Relaxed surfaces of PbLi2Cl12Zn3 (P2/m)

Miller indices refer to the conventional cell with roughly a = 6.5 Å, b = 11.1 Å, c = 12.0 Å, beta = 90.0°. A slab's termination, or an adsorbate's site, needn't be the most stable one. Unless it was free, the lattice is the bulk crystal's, which may come from another functional.

A (001) slab (24 Cl, 4 Li, 2 Pb and 6 Zn atoms), relaxed in r2SCAN+rVV10 with the first 9 atoms held:
36
Lattice="6.5211 0 0 0 11.0339 0 0 0 23.4942" pbc="T T F"
Zn 4.762 0 9.725
Zn 4.765 3.682 9.721
Zn 4.765 7.352 9.721
Cl 2.525 0 10.258
Cl 2.528 3.681 10.26
Cl 2.528 7.353 10.26
Cl 5.884 1.843 10.474
Cl 5.898 5.517 10.469
Cl 5.884 9.191 10.474
Cl 1.18 1.839 7.187
Cl 1.18 5.517 7.185
Cl 1.18 9.195 7.187
Cl 4.48 0 7.455
Cl 4.476 3.68 7.453
Cl 4.476 7.354 7.453
Zn 2.248 0 7.98
Zn 2.245 3.678 7.983
Zn 2.245 7.356 7.983
Cl 4.729 0 13.44
Cl 1.438 1.823 13.42
Cl 4.671 3.676 13.404
Cl 1.484 5.517 13.408
Cl 4.671 7.358 13.404
Cl 1.438 9.211 13.42
Pb 0.368 0 14.828
Li 3.616 1.822 14.843
Li 0.363 3.685 14.814
Pb 3.61 5.517 14.814
Li 0.363 7.349 14.814
Li 3.616 9.211 14.843
Cl 2.494 0 16.249
Cl 5.82 1.829 16.238
Cl 2.556 3.694 16.239
Cl 5.754 5.517 16.206
Cl 2.556 7.34 16.239
Cl 5.82 9.205 16.238

A (001) slab (48 Cl, 8 Li, 4 Pb and 12 Zn atoms), relaxed in r2SCAN+rVV10 with the first 36 atoms held:
72
Lattice="6.5211 0 0 0 11.0339 0 0 0 35.5133" pbc="T T F"
Cl 4.7 0 13.434
Cl 1.44 1.843 13.428
Cl 4.682 3.661 13.419
Cl 1.46 5.517 13.434
Cl 4.682 7.373 13.419
Cl 1.44 9.191 13.428
Pb 0.354 0 14.851
Li 3.614 1.819 14.851
Li 0.354 3.683 14.851
Pb 3.614 5.517 14.851
Li 0.354 7.351 14.851
Li 3.614 9.215 14.851
Cl 2.528 0 16.268
Cl 5.788 1.843 16.275
Cl 2.546 3.661 16.284
Cl 5.768 5.517 16.269
Cl 2.546 7.373 16.284
Cl 5.788 9.191 16.275
Cl 1.344 1.843 19.229
Cl 1.33 5.517 19.234
Cl 1.344 9.191 19.229
Cl 4.704 0 19.445
Cl 4.7 3.681 19.443
Cl 4.7 7.353 19.443
Zn 2.467 0 19.978
Zn 2.463 3.682 19.982
Zn 2.463 7.352 19.982
Zn 4.997 0 21.744
Zn 5 3.682 21.74
Zn 5 7.352 21.74
Cl 2.76 0 22.277
Cl 2.764 3.681 22.279
Cl 2.764 7.353 22.279
Cl 6.119 1.843 22.493
Cl 6.134 5.517 22.488
Cl 6.119 9.191 22.493
Cl 1.19 1.835 7.222
Cl 1.192 5.517 7.209
Cl 1.19 9.199 7.222
Cl 4.494 0 7.51
Cl 4.488 3.678 7.49
Cl 4.488 7.356 7.49
Zn 2.265 0 8.016
Zn 2.259 3.678 8.003
Zn 2.259 7.356 8.003
Zn 4.759 0 9.793
Zn 4.759 3.683 9.768
Zn 4.759 7.351 9.768
Cl 2.529 0 10.299
Cl 2.53 3.68 10.284
Cl 2.53 7.353 10.284
Cl 5.867 1.847 10.503
Cl 5.883 5.517 10.486
Cl 5.867 9.187 10.503
Cl 1.675 1.823 25.432
Cl 4.908 3.676 25.417
Cl 1.721 5.517 25.421
Cl 4.908 7.358 25.417
Cl 1.675 9.211 25.432
Cl 4.965 0 25.452
Pb 0.604 0 26.84
Li 0.602 3.685 26.827
Pb 3.848 5.517 26.826
Li 0.602 7.349 26.827
Li 3.851 1.822 26.855
Li 3.851 9.211 26.855
Cl 6.057 1.829 28.25
Cl 5.992 5.517 28.219
Cl 6.057 9.205 28.25
Cl 2.731 0 28.261
Cl 2.793 3.693 28.252
Cl 2.793 7.34 28.252
